Relaxed structures: R-3m RbHoS2(0001) on Pnma BaCu2Se2(101)

4 cells of RbHoS2(0001) on 1 of BaCu2Se2(101), with [11-20] along [010]; the film is strained by +3.8% and +3.0% in the plane and −2.4% along its normal. The learned potential PET-MAD placed the film on the substrate, for up to three pairs of terminations. DFT then relaxed up to 6 Å on each side of the interface, with the rest of the substrate held and the rest of the film rigid, and the same atoms of each slab alone.

The interface (16 Ba, 32 Cu, 12 Ho, 12 Rb, 24 S and 32 Se atoms), relaxed in r2SCAN+rVV10:
128
Lattice="4.1754 0 0 0 14.3544 0 0 0 64.8" pbc="T T F"
Se 1.056 13.935 6.596
Se 3.129 6.117 6.909
Cu 3.143 0.477 7.299
Ba 1.041 3.623 7.46
Cu 3.129 8.216 8.024
Cu 1.04 6.743 8.122
Ba 3.129 11.834 8.465
Se 1.045 9.258 8.841
Cu 1.048 0.374 8.903
Se 3.131 1.86 9.316
Se 1.043 5.265 10.151
Cu 3.131 4.032 10.387
Se 1.043 13.001 10.644
Cu 1.044 10.412 11.041
Ba 3.129 7.47 11.102
Cu 3.131 12.97 11.907
Ba 1.044 1.601 11.962
Se 3.131 10.409 12.361
Cu 1.044 5.1 12.691
Se 3.131 3.861 12.918
Se 1.044 7.348 13.706
Se 3.131 14.252 14.015
Cu 3.131 8.717 14.205
Ba 1.044 11.634 14.489
Cu 3.131 2.238 14.822
Cu 1.044 0.56 15.313
Ba 3.131 5.519 15.646
Cu 1.044 8.435 15.93
Se 1.044 2.9 16.12
Se 3.131 9.804 16.429
Se 1.044 13.291 17.217
Cu 3.131 12.053 17.444
Se 1.044 6.743 17.774
Ba 3.131 1.198 18.173
Cu 1.044 4.182 18.228
Cu 3.131 6.669 19.03
Ba 1.044 9.654 19.086
Se 3.131 4.108 19.485
Cu 1.044 13.153 19.815
Se 3.131 11.915 20.042
Se 1.044 1.047 20.83
Se 3.131 7.951 21.138
Cu 3.131 2.416 21.329
Ba 1.044 5.332 21.612
Cu 3.131 10.291 21.946
Cu 1.044 8.613 22.436
Ba 3.131 13.572 22.77
Cu 1.044 2.134 23.054
Se 1.044 10.953 23.244
Se 3.131 3.503 23.552
Se 1.044 6.99 24.34
Cu 3.131 5.751 24.568
Se 1.044 0.442 24.897
Ba 3.131 9.251 25.296
Cu 1.044 12.235 25.352
Cu 3.131 0.368 26.154
Ba 1.044 3.352 26.209
Se 3.131 12.161 26.608
Cu 1.044 6.851 26.938
Se 3.131 5.613 27.165
Se 1.044 9.1 27.953
Se 3.131 1.65 28.262
Cu 3.131 10.469 28.452
Ba 1.044 13.385 28.736
Cu 3.131 4.06 29.009
Cu 1.044 2.384 29.398
Ba 3.132 7.492 29.909
Se 1.042 4.709 30.319
Se 3.132 11.47 30.614
Cu 1.045 10.684 31.404
Se 1.047 0.581 31.568
Cu 3.138 13.605 31.802
Ba 3.132 2.861 32.03
Cu 1.029 5.671 32.627
Se 1.055 8.588 32.598
Cu 3.147 7.558 33.14
Cu 1.054 13.009 33.136
Se 3.115 5.315 33.827
Se 3.144 12.717 34.307
Ba 1.064 10.522 35.318
Rb 1.027 0.776 36.18
Rb 1.026 5.783 36.263
S 1.018 10.445 38.31
S 1.022 3.295 38.39
S 3.11 6.862 38.447
S 3.11 14.065 38.371
Ho 3.108 9.246 39.745
Ho 3.11 2.103 39.769
Ho 1.022 12.873 39.758
Ho 1.022 5.672 39.876
S 3.109 11.654 41.149
S 1.022 0.887 41.19
S 3.11 4.476 41.249
S 1.021 8.107 41.202
Rb 1.022 3.296 43.504
Rb 3.11 6.885 43.504
Rb 1.022 10.473 43.504
Rb 3.11 14.062 43.504
S 3.109 2.097 45.806
S 1.021 5.686 45.806
S 3.109 9.274 45.806
S 1.021 12.863 45.806
Ho 1.022 0.904 47.214
Ho 3.11 4.492 47.214
Ho 1.022 8.081 47.214
Ho 3.11 11.67 47.214
S 1.022 3.297 48.623
S 3.11 6.885 48.623
S 1.022 10.474 48.623
S 3.11 14.063 48.623
Rb 3.11 2.1 50.924
Rb 1.022 5.688 50.924
Rb 3.11 9.277 50.924
Rb 1.022 12.866 50.924
S 1.019 0.928 53.208
S 3.107 4.476 53.212
S 1.019 8.105 53.208
S 3.107 11.653 53.212
Ho 3.104 6.865 54.622
Ho 3.104 14.042 54.622
Ho 1.018 3.323 54.674
Ho 1.018 10.5 54.674
S 3.108 2.092 56.09
S 1.022 5.71 56.052
S 3.108 9.269 56.09
S 1.022 12.887 56.052
Rb 1.02 0.885 58.098
Rb 1.02 8.062 58.098

The strained slab of R-3m RbHoS2(0001) alone (12 Ho, 12 Rb and 24 S atoms), relaxed in r2SCAN+rVV10:
48
Lattice="4.1754 0 0 0 14.3544 0 0 0 35.84" pbc="T T F"
Rb 1.018 0.936 7.098
Rb 1.018 8.11 7.099
S 1.018 3.293 9.094
S 3.106 6.907 9.059
S 1.018 10.47 9.093
S 3.106 14.085 9.056
Ho 3.105 2.138 10.512
Ho 1.018 5.67 10.462
Ho 3.105 9.315 10.512
Ho 1.018 12.847 10.461
S 1.018 0.899 11.901
S 3.106 4.526 11.899
S 1.018 8.077 11.902
S 3.106 11.704 11.898
Rb 1.018 3.317 14.212
Rb 3.106 6.906 14.212
Rb 1.018 10.495 14.212
Rb 3.106 14.083 14.212
S 3.106 2.118 16.514
S 1.018 5.707 16.514
S 3.106 9.296 16.514
S 1.018 12.884 16.514
Ho 1.019 0.925 17.922
Ho 3.106 4.514 17.922
Ho 1.019 8.103 17.922
Ho 3.106 11.691 17.922
S 1.019 3.318 19.331
S 3.107 6.907 19.331
S 1.019 10.495 19.331
S 3.107 14.084 19.331
Rb 3.106 2.121 21.632
Rb 1.018 5.71 21.632
Rb 3.106 9.298 21.632
Rb 1.018 12.887 21.632
S 1.016 0.95 23.916
S 3.104 4.498 23.919
S 1.016 8.127 23.916
S 3.104 11.675 23.919
Ho 3.101 6.887 25.33
Ho 3.101 14.064 25.33
Ho 1.014 3.344 25.382
Ho 1.014 10.521 25.382
S 3.104 2.113 26.798
S 1.018 5.732 26.76
S 3.104 9.291 26.798
S 1.018 12.909 26.76
Rb 1.017 0.907 28.805
Rb 1.017 8.084 28.805

The interface (16 Ba, 32 Cu, 12 Ho, 12 Rb, 24 S and 32 Se atoms), relaxed in r2SCAN+rVV10:
128
Lattice="4.1754 0 0 0 14.3544 0 0 0 67.2" pbc="T T F"
Se 1.04 11.681 7.299
Se 1.054 5.332 7.633
Cu 3.125 10.805 8.041
Ba 3.13 13.867 8.49
Cu 1.041 3.328 8.788
Cu 3.14 5.089 8.834
Ba 1.041 7.904 9.367
Se 3.129 2.401 9.634
Cu 1.042 11.436 9.861
Se 3.131 10.132 10.333
Se 1.045 13.659 11.039
Se 3.131 6.225 11.286
Cu 3.135 0.751 11.514
Ba 1.043 3.608 11.88
Cu 3.13 8.49 12.253
Cu 1.044 6.862 12.658
Ba 3.131 11.82 12.992
Cu 1.044 0.382 13.275
Se 1.044 9.201 13.466
Se 3.131 1.751 13.774
Se 1.044 5.238 14.562
Cu 3.131 4 14.79
Se 1.044 13.045 15.119
Ba 3.131 7.499 15.518
Cu 1.044 10.483 15.574
Ba 1.044 1.601 16.431
Cu 3.131 12.97 16.376
Se 3.131 10.409 16.83
Cu 1.044 5.1 17.16
Se 3.131 3.861 17.387
Se 1.044 7.348 18.175
Se 3.131 14.252 18.484
Cu 3.131 8.717 18.674
Ba 1.044 11.634 18.958
Cu 3.131 2.238 19.292
Cu 1.044 0.56 19.782
Ba 3.131 5.519 20.116
Cu 1.044 8.435 20.399
Se 1.044 2.9 20.589
Se 3.131 9.804 20.898
Se 1.044 13.291 21.686
Cu 3.131 12.053 21.913
Se 1.044 6.743 22.243
Ba 3.131 1.198 22.642
Cu 1.044 4.182 22.697
Cu 3.131 6.669 23.5
Ba 1.044 9.654 23.555
Se 3.131 4.108 23.954
Cu 1.044 13.153 24.284
Se 3.131 11.915 24.511
Se 1.044 1.047 25.299
Se 3.131 7.951 25.607
Cu 3.131 2.416 25.798
Ba 1.044 5.332 26.081
Cu 3.131 10.291 26.415
Cu 1.044 8.613 26.905
Ba 3.131 13.572 27.239
Cu 1.044 2.134 27.523
Se 1.044 10.953 27.713
Se 3.131 3.503 28.021
Se 1.044 6.99 28.809
Cu 3.131 5.751 29.037
Se 1.044 0.442 29.366
Ba 3.131 9.251 29.765
Cu 1.044 12.235 29.821
Ba 1.044 3.369 30.649
Cu 3.131 0.385 30.696
Se 3.13 12.172 31.101
Cu 1.045 6.788 31.365
Se 3.133 5.588 31.609
Se 1.044 8.968 32.411
Se 3.13 1.565 32.887
Cu 3.117 10.455 32.858
Ba 1.038 13.353 33.307
Cu 3.135 4.064 33.602
Cu 1.044 2.617 33.706
Ba 3.141 7.219 34.364
Cu 1.019 10.361 34.396
Se 1.05 4.703 34.818
Se 3.106 11.245 35.156
Rb 0.914 3.428 38.11
Rb 0.923 10.761 38.136
S 3.007 4.655 40.128
S 0.922 8.283 40.122
S 0.922 1.087 40.189
S 3.011 11.859 40.18
Ho 0.921 5.895 41.503
Ho 3.009 2.257 41.578
Ho 3.01 9.431 41.557
Ho 0.923 13.074 41.56
S 3.009 7.045 42.946
S 0.921 3.497 42.967
S 0.923 10.644 42.97
S 3.01 14.23 42.994
Rb 0.922 1.071 45.269
Rb 3.01 4.659 45.269
Rb 0.922 8.248 45.269
Rb 3.01 11.837 45.269
S 3.009 2.27 47.571
S 0.921 5.858 47.571
S 3.009 9.447 47.571
S 0.921 13.036 47.571
Ho 0.922 3.463 48.98
Ho 3.01 7.051 48.98
Ho 0.922 10.64 48.98
Ho 3.01 14.229 48.98
S 0.922 1.07 50.389
S 3.01 4.659 50.389
S 0.922 8.247 50.389
S 3.01 11.836 50.389
Rb 3.01 2.267 52.689
Rb 0.922 5.856 52.689
Rb 3.01 9.444 52.689
Rb 0.922 13.033 52.689
S 0.92 3.439 54.974
S 3.008 7.068 54.977
S 0.92 10.616 54.974
S 3.008 14.245 54.977
Ho 0.918 1.044 56.44
Ho 3.005 4.679 56.387
Ho 0.918 8.221 56.44
Ho 3.005 11.856 56.387
S 0.922 5.834 57.817
S 0.922 13.011 57.817
S 3.008 2.275 57.855
S 3.008 9.452 57.855
Rb 0.92 3.482 59.863
Rb 0.92 10.659 59.863
